Relaxed structures from a DFT study of the reaction O-TiCl3* + H2O → O-TiCl2(OH)* + HCl (co-reactant's ligand exchange; following O-H* + TiCl4 → O-TiCl3* + HCl; the grafted Ti is bonded to one O and one OH of the surface) on hydroxylated anatase TiO2(001), with 4.7 terminal OH per nm²

They can include metastable forms and reference structures, such as a clean host or a free molecule. Learned potentials proposed many of the starting structures, and made any amorphous part.

A slab (Cl3H13O79Ti37), relaxed in r2SCAN+rVV10 with the first 63 atoms held:
132
Lattice="11.3252 0 0 0 11.3252 0 0 0 30" pbc="T T F"
H 8.209 0.358 6
H 1.219 0.565 6.51
H 5.074 3.08 6.616
O 7.602 0.597 6.709
H 11.316 2.146 6.725
O 0.296 0.587 6.818
O 3.492 0.589 6.821
H 3.692 1.567 6.768
H 7.426 2.144 6.76
O 11.254 3.138 6.787
O 4.137 3.077 6.883
O 7.269 3.125 6.881
O 0.017 5.879 7.621
O 3.733 5.895 7.627
O 7.56 5.909 7.598
O 11.28 9.149 7.622
O 3.805 9.166 7.598
O 7.571 9.197 7.658
Ti 11.31 4.165 8.206
Ti 3.755 10.856 8.22
Ti 7.536 10.867 8.233
Ti 3.772 4.221 8.28
Ti 7.527 4.213 8.252
Ti 11.322 10.812 8.269
Ti -0.001 7.499 8.414
Ti 3.772 7.538 8.405
Ti 7.549 7.511 8.417
O 5.666 11.151 8.643
O 1.909 3.917 8.657
O 9.411 4.004 8.693
O 9.453 11.131 8.65
O 5.644 4.198 8.778
O 5.663 7.532 8.775
O 9.434 7.519 8.785
O 1.884 7.566 8.78
O 1.871 10.9 8.752
O 3.765 3.738 10.233
O 7.541 3.722 10.218
O 11.323 3.737 10.187
O 7.551 11.246 10.197
O 11.315 11.25 10.237
O 3.781 11.277 10.204
O 3.774 7.502 10.328
O 7.546 7.479 10.333
O 11.324 7.494 10.337
Ti 1.874 3.714 10.639
Ti 9.431 3.734 10.633
Ti 5.655 11.305 10.639
Ti 9.438 11.298 10.65
Ti 5.659 3.75 10.664
Ti 1.887 7.501 10.727
Ti 5.658 7.518 10.728
Ti 9.437 7.509 10.728
Ti 1.89 11.271 10.658
O 1.876 1.839 11.058
O 5.665 1.846 11.059
O 9.434 1.844 11.06
O 1.883 5.615 11.093
O 5.657 5.631 11.125
O 9.435 5.617 11.103
O 1.894 9.389 11.119
O 5.66 9.404 11.093
O 9.427 9.398 11.096
O 5.647 11.285 12.603
O 9.423 11.297 12.634
O 1.866 3.722 12.67
O 5.669 3.729 12.693
O 9.435 3.728 12.679
O 1.896 7.507 12.691
O 5.653 7.52 12.696
O 9.438 7.514 12.688
O 1.89 11.295 12.65
Ti 1.888 9.409 13.039
Ti 5.655 9.41 13.031
Ti 9.43 9.416 13.027
Ti 1.873 1.847 13.111
Ti 5.64 1.83 13.076
Ti 9.42 1.862 13.098
Ti 1.898 5.591 13.106
Ti 5.668 5.592 13.125
Ti 9.444 5.598 13.115
O 3.772 9.442 13.438
O 7.542 9.421 13.426
O 11.321 9.445 13.421
O 7.538 1.826 13.503
O 3.761 1.861 13.524
O 0.007 5.642 13.525
O 3.783 5.623 13.547
O 11.304 1.825 13.553
O 7.555 5.64 13.565
O 5.656 1.401 14.963
O 1.88 9.407 14.99
O 5.659 9.41 14.988
O 9.432 9.401 14.972
O 1.884 1.647 15.064
O 9.385 1.675 15.075
O 1.89 5.824 15.062
O 5.663 5.774 15.104
O 9.466 5.81 15.076
Ti 7.545 9.381 15.344
Ti 11.317 9.444 15.333
Ti 3.769 9.42 15.356
Ti 3.773 1.404 15.502
Ti 7.525 1.363 15.462
Ti 11.308 1.45 15.527
Ti 7.565 6.034 15.542
Ti 0.017 6.088 15.495
Ti 3.788 6.057 15.53
O 3.775 7.733 16.092
O 7.558 7.731 16.115
O 11.319 7.76 16.06
O 7.575 11.028 16.126
O 11.295 11.075 16.123
O 3.743 11.036 16.155
O 4.044 2.497 16.863
O 7.143 2.491 16.878
O 11.279 2.513 16.941
H 7.411 4.005 16.943
H 0.091 3.486 16.993
H 3.872 3.472 17.021
O 3.709 5.022 17.041
O 7.636 4.984 16.997
O 0.084 5.138 17.072
H 6.21 2.44 17.159
H 3.222 5.404 17.797
H 8.791 4.712 18.212
H 9.65 3.471 18.671
O 9.494 4.41 18.843
Ti 11.285 5.616 18.813
Cl 1.846 6.874 18.882
Cl 9.859 7.263 19.223
Cl 0.708 4.04 20.182

A slab (Cl3H13O79Ti37), relaxed in r2SCAN+rVV10 with the first 63 atoms held:
132
Lattice="11.3252 0 0 0 11.3252 0 0 0 30" pbc="T T F"
H 8.209 0.358 6
H 1.219 0.565 6.51
H 5.074 3.08 6.616
O 7.602 0.597 6.709
H 11.316 2.146 6.725
O 0.296 0.587 6.818
O 3.492 0.589 6.821
H 3.692 1.567 6.768
H 7.426 2.144 6.76
O 11.254 3.138 6.787
O 4.137 3.077 6.883
O 7.269 3.125 6.881
O 0.017 5.879 7.621
O 3.733 5.895 7.627
O 7.56 5.909 7.598
O 11.28 9.149 7.622
O 3.805 9.166 7.598
O 7.571 9.197 7.658
Ti 11.31 4.165 8.206
Ti 3.755 10.856 8.22
Ti 7.536 10.867 8.233
Ti 3.772 4.221 8.28
Ti 7.527 4.213 8.252
Ti 11.322 10.812 8.269
Ti -0.001 7.499 8.414
Ti 3.772 7.538 8.405
Ti 7.549 7.511 8.417
O 5.666 11.151 8.643
O 1.909 3.917 8.657
O 9.411 4.004 8.693
O 9.453 11.131 8.65
O 5.644 4.198 8.778
O 5.663 7.532 8.775
O 9.434 7.519 8.785
O 1.884 7.566 8.78
O 1.871 10.9 8.752
O 3.765 3.738 10.233
O 7.541 3.722 10.218
O 11.323 3.737 10.187
O 7.551 11.246 10.197
O 11.315 11.25 10.237
O 3.781 11.277 10.204
O 3.774 7.502 10.328
O 7.546 7.479 10.333
O 11.324 7.494 10.337
Ti 1.874 3.714 10.639
Ti 9.431 3.734 10.633
Ti 5.655 11.305 10.639
Ti 9.438 11.298 10.65
Ti 5.659 3.75 10.664
Ti 1.887 7.501 10.727
Ti 5.658 7.518 10.728
Ti 9.437 7.509 10.728
Ti 1.89 11.271 10.658
O 1.876 1.839 11.058
O 5.665 1.846 11.059
O 9.434 1.844 11.06
O 1.883 5.615 11.093
O 5.657 5.631 11.125
O 9.435 5.617 11.103
O 1.894 9.389 11.119
O 5.66 9.404 11.093
O 9.427 9.398 11.096
O 5.647 11.289 12.61
O 9.422 11.297 12.635
O 1.871 3.72 12.671
O 5.67 3.724 12.695
O 9.428 3.727 12.677
O 1.905 7.506 12.686
O 5.655 7.519 12.696
O 9.434 7.512 12.687
O 1.885 11.294 12.652
Ti 1.892 9.407 13.036
Ti 5.655 9.411 13.029
Ti 9.428 9.416 13.025
Ti 5.638 1.834 13.087
Ti 1.862 1.85 13.108
Ti 9.424 1.866 13.091
Ti 1.901 5.594 13.106
Ti 5.672 5.594 13.127
Ti 9.449 5.6 13.117
O 3.775 9.435 13.436
O 7.541 9.41 13.424
O 11.322 9.418 13.41
O 3.75 1.848 13.536
O 7.539 1.813 13.513
O 11.297 1.819 13.531
O 0.011 5.628 13.518
O 3.789 5.611 13.548
O 7.559 5.63 13.569
O 5.65 1.46 14.988
O 1.9 5.877 15.046
O 1.883 9.408 14.984
O 5.66 9.429 14.987
O 9.433 9.423 14.968
O 1.853 1.669 15.081
O 9.399 1.709 15.092
O 5.668 5.801 15.101
O 9.472 5.833 15.072
Ti 7.546 9.389 15.342
Ti 11.321 9.428 15.319
Ti 3.771 9.427 15.354
Ti 3.76 1.417 15.511
Ti 7.526 1.38 15.472
Ti 11.295 1.434 15.527
Ti 7.572 6.045 15.545
Ti 0.023 6.1 15.496
Ti 3.792 6.074 15.527
O 7.564 7.749 16.117
O 3.783 7.751 16.104
O 11.312 7.78 16.079
O 7.572 11.046 16.118
O 11.314 11.071 16.098
O 3.733 11.048 16.151
O 3.955 2.492 16.896
O 7.189 2.491 16.913
O 11.219 2.43 17.03
H 3.839 3.48 17.027
H 7.415 4.018 16.956
O 3.71 5.032 17.027
O 7.641 4.996 16.991
O 0.144 5.177 17.043
H 6.292 2.402 17.275
H 0.603 2.53 17.685
H 3.23 5.408 17.795
H 9.924 3.333 18.085
H 8.925 4.538 18.187
O 9.658 4.081 18.656
Ti 0.06 5.352 18.804
Cl 1.901 6.67 19.055
Cl 9.915 6.854 19.517
Cl 0.996 3.559 19.798

A slab (Cl3H13O79Ti37), relaxed in r2SCAN+rVV10 with the first 63 atoms held:
132
Lattice="11.3252 0 0 0 11.3252 0 0 0 30" pbc="T T F"
H 8.209 0.358 6
H 1.219 0.565 6.51
H 5.074 3.08 6.616
O 7.602 0.597 6.709
H 11.316 2.146 6.725
O 0.296 0.587 6.818
O 3.492 0.589 6.821
H 3.692 1.567 6.768
H 7.426 2.144 6.76
O 11.254 3.138 6.787
O 4.137 3.077 6.883
O 7.269 3.125 6.881
O 0.017 5.879 7.621
O 3.733 5.895 7.627
O 7.56 5.909 7.598
O 11.28 9.149 7.622
O 3.805 9.166 7.598
O 7.571 9.197 7.658
Ti 11.31 4.165 8.206
Ti 3.755 10.856 8.22
Ti 7.536 10.867 8.233
Ti 3.772 4.221 8.28
Ti 7.527 4.213 8.252
Ti 11.322 10.812 8.269
Ti -0.001 7.499 8.414
Ti 3.772 7.538 8.405
Ti 7.549 7.511 8.417
O 5.666 11.151 8.643
O 1.909 3.917 8.657
O 9.411 4.004 8.693
O 9.453 11.131 8.65
O 5.644 4.198 8.778
O 5.663 7.532 8.775
O 9.434 7.519 8.785
O 1.884 7.566 8.78
O 1.871 10.9 8.752
O 3.765 3.738 10.233
O 7.541 3.722 10.218
O 11.323 3.737 10.187
O 7.551 11.246 10.197
O 11.315 11.25 10.237
O 3.781 11.277 10.204
O 3.774 7.502 10.328
O 7.546 7.479 10.333
O 11.324 7.494 10.337
Ti 1.874 3.714 10.639
Ti 9.431 3.734 10.633
Ti 5.655 11.305 10.639
Ti 9.438 11.298 10.65
Ti 5.659 3.75 10.664
Ti 1.887 7.501 10.727
Ti 5.658 7.518 10.728
Ti 9.437 7.509 10.728
Ti 1.89 11.271 10.658
O 1.876 1.839 11.058
O 5.665 1.846 11.059
O 9.434 1.844 11.06
O 1.883 5.615 11.093
O 5.657 5.631 11.125
O 9.435 5.617 11.103
O 1.894 9.389 11.119
O 5.66 9.404 11.093
O 9.427 9.398 11.096
O 1.887 11.288 12.644
O 5.649 11.298 12.622
O 9.427 11.291 12.622
O 1.878 3.73 12.671
O 5.671 3.736 12.693
O 9.42 3.731 12.677
O 1.896 7.503 12.689
O 5.654 7.524 12.694
O 9.433 7.508 12.694
Ti 1.889 9.407 13.036
Ti 5.652 9.42 13.029
Ti 9.428 9.411 13.025
Ti 1.868 1.844 13.098
Ti 5.646 1.845 13.108
Ti 9.427 1.845 13.091
Ti 1.898 5.592 13.11
Ti 5.659 5.6 13.118
Ti 9.441 5.582 13.11
O 11.32 9.437 13.414
O 3.771 9.456 13.433
O 7.541 9.456 13.421
O 7.542 1.846 13.53
O 11.311 1.848 13.498
O 3.758 1.863 13.537
O 3.786 5.637 13.547
O 11.319 5.644 13.539
O 7.556 5.673 13.555
O 5.65 1.541 15.025
O 9.442 1.528 15.019
O 1.848 1.562 15.036
O 1.882 9.347 14.984
O 5.657 9.383 14.982
O 9.429 9.382 14.97
O 9.435 5.688 15.131
O 1.899 5.807 15.07
O 5.672 5.769 15.109
Ti 7.543 9.408 15.335
Ti 11.319 9.38 15.324
Ti 3.769 9.417 15.352
Ti 3.757 1.416 15.511
Ti 7.537 1.386 15.497
Ti 11.303 1.355 15.487
Ti 0.015 6.031 15.515
Ti 7.569 6.039 15.52
Ti 3.789 6.059 15.539
O 3.782 7.729 16.105
O 7.551 7.708 16.074
O 11.285 7.709 16.067
O 0.01 10.997 16.121
O 3.749 11.028 16.141
O 7.548 11.01 16.143
O 3.732 2.506 16.874
O 7.563 2.472 16.872
O 11.231 2.401 16.951
H 3.754 3.49 17.046
H 7.436 3.451 16.979
O 7.483 5.035 17.12
O 0.161 5.12 17.073
O 3.784 5.068 17.088
H 0.65 2.528 17.562
H 6.748 5.277 17.7
H 3.256 5.437 17.826
H 9.906 3.227 18.054
H 8.906 4.422 18.202
O 9.657 3.973 18.637
Ti 0.046 5.267 18.829
Cl 1.855 6.625 19.111
Cl 9.851 6.732 19.541
Cl 0.994 3.476 19.795

A slab (Cl3H13O79Ti37), relaxed in r2SCAN+rVV10 with the first 63 atoms held:
132
Lattice="11.3252 0 0 0 11.3252 0 0 0 30" pbc="T T F"
H 8.209 0.358 6
H 1.219 0.565 6.51
H 5.074 3.08 6.616
O 7.602 0.597 6.709
H 11.316 2.146 6.725
O 0.296 0.587 6.818
O 3.492 0.589 6.821
H 3.692 1.567 6.768
H 7.426 2.144 6.76
O 11.254 3.138 6.788
O 4.137 3.077 6.883
O 7.269 3.125 6.881
O 0.017 5.879 7.621
O 3.733 5.895 7.627
O 7.56 5.909 7.598
O 11.28 9.149 7.622
O 3.805 9.166 7.598
O 7.571 9.197 7.658
Ti 11.31 4.165 8.206
Ti 3.755 10.856 8.22
Ti 7.536 10.867 8.233
Ti 3.772 4.221 8.28
Ti 7.527 4.213 8.252
Ti 11.322 10.812 8.269
Ti -0.001 7.499 8.414
Ti 3.772 7.538 8.405
Ti 7.549 7.511 8.417
O 9.453 11.131 8.65
O 5.666 11.151 8.643
O 1.91 3.917 8.657
O 9.411 4.004 8.693
O 5.644 4.198 8.778
O 5.663 7.532 8.775
O 9.434 7.519 8.785
O 1.884 7.566 8.78
O 1.871 10.9 8.752
O 3.765 3.738 10.233
O 7.541 3.722 10.218
O 11.323 3.737 10.187
O 7.551 11.246 10.197
O 11.315 11.25 10.237
O 3.781 11.277 10.204
O 3.774 7.502 10.328
O 7.546 7.479 10.333
O 11.324 7.494 10.337
Ti 1.874 3.714 10.639
Ti 9.431 3.734 10.633
Ti 5.655 11.305 10.639
Ti 9.438 11.298 10.65
Ti 5.659 3.75 10.664
Ti 1.887 7.501 10.727
Ti 5.658 7.518 10.728
Ti 9.437 7.51 10.728
Ti 1.89 11.271 10.658
O 1.876 1.839 11.058
O 5.665 1.846 11.06
O 9.434 1.844 11.06
O 1.883 5.615 11.093
O 5.657 5.632 11.125
O 9.435 5.617 11.103
O 1.894 9.389 11.119
O 5.66 9.404 11.093
O 9.427 9.398 11.096
O 5.652 11.282 12.601
O 9.437 11.304 12.644
O 1.918 3.723 12.651
O 5.668 3.726 12.7
O 9.39 3.729 12.66
O 1.877 7.496 12.699
O 5.652 7.526 12.692
O 9.434 7.504 12.692
O 1.879 11.299 12.66
Ti 1.851 9.416 13.045
Ti 5.648 9.41 13.029
Ti 9.442 9.424 13.033
Ti 5.664 1.823 13.076
Ti 1.894 1.862 13.105
Ti 9.435 1.878 13.096
Ti 1.917 5.592 13.1
Ti 5.663 5.596 13.113
Ti 9.394 5.603 13.111
O 3.759 9.432 13.439
O 7.535 9.422 13.423
O 11.313 9.409 13.402
O 3.78 1.825 13.512
O 7.557 1.801 13.509
O 11.317 1.876 13.518
O -0.001 5.548 13.515
O 3.782 5.663 13.523
O 7.533 5.661 13.546
O 5.675 1.398 14.962
O 1.861 9.428 15.004
O 5.648 9.436 15.001
O 9.43 9.4 14.972
O 1.91 1.816 15.076
O 9.406 1.844 15.117
O 1.915 5.643 15.076
O 9.424 5.699 15.072
O 5.642 5.797 15.09
Ti 3.753 9.426 15.339
Ti 7.537 9.403 15.333
Ti 11.323 5.753 15.419
Ti 11.307 9.34 15.353
Ti 3.793 1.422 15.489
Ti 7.55 1.404 15.477
Ti 0.003 1.622 15.492
Ti 3.781 6.047 15.518
Ti 7.545 6.043 15.56
O 0.028 7.544 15.611
O 11.301 11.235 15.718
O 3.715 7.731 16.071
O 7.572 7.765 16.118
O 3.702 11.058 16.136
O 7.639 11.053 16.13
O 11.286 3.871 16.169
O 4.126 2.491 16.866
O 7.119 2.518 16.867
H 3.987 3.478 16.987
O 3.799 5.019 17.047
O 7.55 5.074 17.02
H 6.166 2.51 17.088
H 7.486 4.085 17.091
O 0.21 1.81 17.487
O 10.922 9.304 17.49
H 3.189 5.15 17.787
H 10.722 8.409 17.807
H 10.234 9.903 17.804
H 0.552 1.104 18.043
Ti 0.046 3.69 17.957
Cl 0.137 6.076 18.04
Cl 9.509 3.474 19.112
Cl 1.905 3.559 19.222

A slab (Cl3H11O78Ti37), relaxed in r2SCAN+rVV10 with the first 63 atoms held:
129
Lattice="11.3252 0 0 0 11.3252 0 0 0 30" pbc="T T F"
H 8.209 0.358 6
H 1.219 0.565 6.51
H 5.074 3.08 6.616
O 7.602 0.597 6.709
H 11.316 2.146 6.725
O 0.296 0.587 6.818
O 3.492 0.589 6.821
H 3.692 1.567 6.768
H 7.426 2.144 6.76
O 11.254 3.138 6.788
O 4.137 3.077 6.883
O 7.269 3.125 6.881
O 0.017 5.879 7.621
O 3.733 5.895 7.627
O 7.56 5.909 7.598
O 11.28 9.149 7.622
O 3.805 9.166 7.598
O 7.571 9.197 7.658
Ti 11.31 4.165 8.206
Ti 3.755 10.856 8.22
Ti 7.536 10.867 8.233
Ti 3.772 4.221 8.28
Ti 7.527 4.213 8.252
Ti 11.322 10.812 8.269
Ti -0.001 7.499 8.414
Ti 3.772 7.538 8.405
Ti 7.549 7.511 8.417
O 9.453 11.131 8.65
O 5.666 11.151 8.643
O 1.91 3.917 8.657
O 9.411 4.004 8.693
O 5.644 4.198 8.778
O 5.663 7.532 8.775
O 9.434 7.519 8.785
O 1.884 7.566 8.78
O 1.871 10.9 8.752
O 3.765 3.738 10.233
O 7.541 3.722 10.218
O 11.323 3.737 10.187
O 7.551 11.246 10.197
O 11.315 11.25 10.237
O 3.781 11.277 10.204
O 3.774 7.502 10.328
O 7.546 7.479 10.333
O 11.324 7.494 10.337
Ti 1.874 3.714 10.639
Ti 9.431 3.734 10.633
Ti 5.655 11.305 10.639
Ti 9.438 11.298 10.65
Ti 5.659 3.75 10.664
Ti 1.887 7.501 10.727
Ti 5.658 7.518 10.728
Ti 9.437 7.51 10.728
Ti 1.89 11.271 10.658
O 1.876 1.839 11.058
O 5.665 1.846 11.06
O 9.434 1.844 11.06
O 1.883 5.615 11.093
O 5.657 5.632 11.125
O 9.435 5.617 11.103
O 1.894 9.389 11.119
O 5.66 9.404 11.093
O 9.427 9.398 11.096
O 5.654 11.287 12.602
O 9.427 11.301 12.639
O 1.872 3.722 12.665
O 5.664 3.723 12.697
O 9.438 3.729 12.674
O 1.912 7.499 12.689
O 5.65 7.522 12.693
O 9.412 7.506 12.689
O 1.883 11.296 12.659
Ti 1.894 9.415 13.032
Ti 5.653 9.41 13.027
Ti 9.408 9.425 13.02
Ti 5.658 1.826 13.083
Ti 1.875 1.863 13.115
Ti 9.434 1.877 13.104
Ti 1.912 5.602 13.108
Ti 5.667 5.593 13.119
Ti 9.413 5.609 13.127
O 3.773 9.438 13.433
O 7.531 9.413 13.421
O 11.316 9.363 13.369
O 3.76 1.838 13.529
O 7.557 1.821 13.517
O 11.311 1.804 13.542
O 3.781 5.626 13.537
O 0.009 5.617 13.553
O 7.542 5.632 13.554
O 5.667 1.404 14.964
O 1.877 9.401 14.977
O 5.652 9.453 14.991
O 9.424 9.454 14.957
O 1.879 1.77 15.104
O 9.416 1.779 15.119
O 1.91 5.786 15.07
O 5.646 5.826 15.086
O 9.44 5.775 15.075
Ti 11.309 9.329 15.251
Ti 3.766 9.436 15.349
Ti 7.54 9.415 15.348
Ti 3.784 1.426 15.5
Ti 7.541 1.406 15.489
Ti 11.315 1.504 15.529
Ti 0.015 5.831 15.485
Ti 3.791 6.077 15.523
Ti 7.555 6.061 15.557
O 11.263 7.649 15.844
O 11.323 11.126 15.893
O 3.752 7.758 16.099
O 7.562 7.783 16.119
O 3.701 11.059 16.147
O 7.598 11.064 16.141
O 11.296 4.017 16.185
O 4.12 2.509 16.857
O 7.131 2.529 16.876
H 3.959 3.49 16.997
O 3.755 5.029 17.033
O 7.556 5.08 17.003
H 6.185 2.521 17.121
H 7.497 4.091 17.081
O 11.322 1.885 17.456
H 3.131 5.22 17.749
Ti 0.111 3.791 17.978
H 0.162 1.166 18.073
Cl 0.625 6.075 18.07
Cl 1.921 3.275 19.208
Cl 9.594 3.812 19.166

A slab (Cl2H12O79Ti37), relaxed in r2SCAN+rVV10 with the first 63 atoms held:
130
Lattice="11.3252 0 0 0 11.3252 0 0 0 30" pbc="T T F"
H 8.209 0.358 6
H 1.219 0.565 6.51
H 5.074 3.08 6.616
O 7.602 0.597 6.709
H 11.316 2.146 6.725
O 0.296 0.587 6.818
O 3.492 0.589 6.821
H 3.692 1.567 6.768
H 7.426 2.144 6.76
O 11.254 3.138 6.787
O 4.137 3.077 6.883
O 7.269 3.125 6.881
O 0.017 5.879 7.621
O 3.733 5.895 7.627
O 7.56 5.909 7.598
O 11.28 9.149 7.622
O 3.805 9.166 7.598
O 7.571 9.197 7.658
Ti 11.31 4.165 8.206
Ti 3.755 10.856 8.22
Ti 7.536 10.867 8.233
Ti 3.772 4.221 8.28
Ti 7.527 4.213 8.252
Ti 11.322 10.812 8.269
Ti -0.001 7.499 8.414
Ti 3.772 7.538 8.405
Ti 7.549 7.511 8.417
O 5.666 11.151 8.643
O 1.909 3.917 8.657
O 9.411 4.004 8.693
O 9.453 11.131 8.65
O 5.644 4.198 8.778
O 5.663 7.532 8.775
O 9.434 7.519 8.785
O 1.884 7.566 8.78
O 1.871 10.9 8.752
O 3.765 3.738 10.233
O 7.541 3.722 10.218
O 11.323 3.737 10.187
O 7.551 11.246 10.197
O 11.315 11.25 10.237
O 3.781 11.277 10.204
O 3.774 7.502 10.328
O 7.546 7.479 10.333
O 11.324 7.494 10.337
Ti 1.874 3.714 10.639
Ti 9.431 3.734 10.633
Ti 5.655 11.305 10.639
Ti 9.438 11.298 10.65
Ti 5.659 3.75 10.664
Ti 1.887 7.501 10.727
Ti 5.658 7.518 10.728
Ti 9.437 7.509 10.728
Ti 1.89 11.271 10.658
O 1.876 1.839 11.058
O 5.665 1.846 11.059
O 9.434 1.844 11.06
O 1.883 5.615 11.093
O 5.657 5.631 11.125
O 9.435 5.617 11.103
O 1.894 9.389 11.119
O 5.66 9.404 11.093
O 9.427 9.398 11.096
O 5.656 11.294 12.62
O 9.442 11.291 12.639
O 1.874 3.723 12.67
O 5.659 3.724 12.693
O 9.436 3.727 12.68
O 1.914 7.501 12.682
O 5.656 7.523 12.694
O 9.404 7.512 12.677
O 1.876 11.285 12.655
Ti 1.891 9.41 13.039
Ti 5.658 9.417 13.032
Ti 9.423 9.417 13.027
Ti 5.658 1.835 13.112
Ti 1.888 1.853 13.103
Ti 9.426 1.863 13.105
Ti 1.908 5.599 13.102
Ti 5.659 5.591 13.107
Ti 9.406 5.603 13.103
O 11.32 9.344 13.423
O 3.772 9.435 13.435
O 7.544 9.436 13.43
O 3.76 1.829 13.535
O 7.557 1.823 13.538
O 11.319 1.794 13.525
O 3.782 5.612 13.542
O 7.533 5.617 13.537
O 11.321 5.625 13.519
O 5.657 1.552 15.023
O 1.899 5.882 15.05
O 9.416 5.916 15.039
O 1.878 9.387 14.99
O 5.658 9.445 14.987
O 9.438 9.394 14.979
O 1.855 1.705 15.071
O 9.461 1.711 15.078
O 5.659 5.833 15.092
Ti 11.319 9.333 15.326
Ti 11.321 6.001 15.441
Ti 3.772 9.434 15.355
Ti 7.546 9.433 15.353
Ti 3.77 1.431 15.533
Ti 7.544 1.426 15.535
Ti 11.321 1.417 15.491
Ti 3.784 6.092 15.52
Ti 7.536 6.097 15.522
O 11.319 11.07 16.02
O 11.32 7.699 16.111
O 3.774 7.765 16.119
O 7.54 7.778 16.128
O 3.72 11.05 16.151
O 7.597 11.049 16.154
O 11.281 4.643 16.618
O 3.822 2.476 16.929
O 7.474 2.468 16.938
H 3.862 3.469 17.023
H 7.416 3.463 16.992
O 3.746 5.035 17.004
O 7.61 5.028 16.976
O 0.014 2.204 17.276
H 8.354 5.044 17.632
H 3.11 5.222 17.723
H 0.006 1.508 17.953
Ti 11.201 3.95 18.304
O 9.575 4.686 18.718
Cl 1.504 5.242 19.186
H 9.211 4.404 19.567
Cl 11.14 2.473 20.087

A slab (Cl2H12O79Ti37), relaxed in r2SCAN+rVV10 with the first 63 atoms held:
130
Lattice="11.3252 0 0 0 11.3252 0 0 0 30" pbc="T T F"
H 8.209 0.358 6
H 1.219 0.565 6.51
H 5.074 3.08 6.616
O 7.602 0.597 6.709
H 11.316 2.146 6.725
O 0.296 0.587 6.818
O 3.492 0.589 6.821
H 3.692 1.567 6.768
H 7.426 2.144 6.76
O 11.254 3.138 6.787
O 4.137 3.077 6.883
O 7.269 3.125 6.881
O 0.017 5.879 7.621
O 3.733 5.895 7.627
O 7.56 5.909 7.598
O 11.28 9.149 7.622
O 3.805 9.166 7.598
O 7.571 9.197 7.658
Ti 11.31 4.165 8.206
Ti 3.755 10.856 8.22
Ti 7.536 10.867 8.233
Ti 3.772 4.221 8.28
Ti 7.527 4.213 8.252
Ti 11.322 10.812 8.269
Ti -0.001 7.499 8.414
Ti 3.772 7.538 8.405
Ti 7.549 7.511 8.417
O 5.666 11.151 8.643
O 1.909 3.917 8.657
O 9.411 4.004 8.693
O 9.453 11.131 8.65
O 5.644 4.198 8.778
O 5.663 7.532 8.775
O 9.434 7.519 8.785
O 1.884 7.566 8.78
O 1.871 10.9 8.752
O 3.765 3.738 10.233
O 7.541 3.722 10.218
O 11.323 3.737 10.187
O 7.551 11.246 10.197
O 11.315 11.25 10.237
O 3.781 11.277 10.204
O 3.774 7.502 10.328
O 7.546 7.479 10.333
O 11.324 7.494 10.337
Ti 1.874 3.714 10.639
Ti 9.431 3.734 10.633
Ti 5.655 11.305 10.639
Ti 9.438 11.298 10.65
Ti 5.659 3.75 10.664
Ti 1.887 7.501 10.727
Ti 5.658 7.518 10.728
Ti 9.437 7.509 10.728
Ti 1.89 11.271 10.658
O 1.876 1.839 11.058
O 5.665 1.846 11.059
O 9.434 1.844 11.06
O 1.883 5.615 11.093
O 5.657 5.631 11.125
O 9.435 5.617 11.103
O 1.894 9.389 11.119
O 5.66 9.404 11.093
O 9.427 9.398 11.096
O 5.654 11.297 12.625
O 9.429 11.294 12.633
O 1.886 3.722 12.668
O 5.667 3.726 12.692
O 9.425 3.729 12.678
O 1.923 7.498 12.685
O 5.648 7.523 12.692
O 9.416 7.505 12.687
O 1.883 11.291 12.656
Ti 1.895 9.413 13.032
Ti 5.653 9.419 13.025
Ti 9.421 9.422 13.018
Ti 5.65 1.845 13.104
Ti 1.872 1.856 13.116
Ti 9.433 1.868 13.101
Ti 1.923 5.6 13.101
Ti 5.663 5.6 13.11
Ti 9.42 5.605 13.125
O 3.775 9.44 13.43
O 7.536 9.406 13.414
O 11.321 9.352 13.375
O 3.763 1.824 13.548
O 7.545 1.804 13.523
O 11.309 1.804 13.517
O 0.013 5.621 13.542
O 3.791 5.625 13.535
O 7.54 5.644 13.552
O 1.883 9.382 14.98
O 5.66 9.435 14.986
O 9.425 9.446 14.957
O 5.671 1.619 15.052
O 1.851 1.722 15.083
O 9.425 1.704 15.078
O 1.923 5.804 15.058
O 5.657 5.798 15.094
O 9.431 5.774 15.074
Ti 11.315 9.306 15.265
Ti 3.769 9.434 15.346
Ti 7.546 9.402 15.328
Ti 3.758 1.448 15.539
Ti 7.531 1.404 15.501
Ti 11.305 1.461 15.52
Ti 0.04 5.819 15.472
Ti 3.803 6.073 15.532
Ti 7.558 6.053 15.536
O 11.249 7.641 15.877
O 0.009 11.089 15.923
O 11.297 4.044 16.136
O 3.774 7.754 16.099
O 7.569 7.758 16.101
O 3.733 11.057 16.135
O 7.583 11.058 16.113
O 3.809 2.486 16.939
O 7.508 2.48 16.989
H 7.318 4.072 16.998
O 7.536 5.045 17.02
H 3.823 3.474 17.08
O 3.737 5.055 17.058
O 11.166 1.906 17.417
H 8.212 2.419 17.651
H 3.072 5.31 17.719
Ti 11.232 3.833 17.96
H 0.101 1.239 18.062
H 8.869 4.617 18.07
Cl 0.745 6.031 18.064
O 9.574 4.09 18.519
Cl 1.309 3.151 19.606
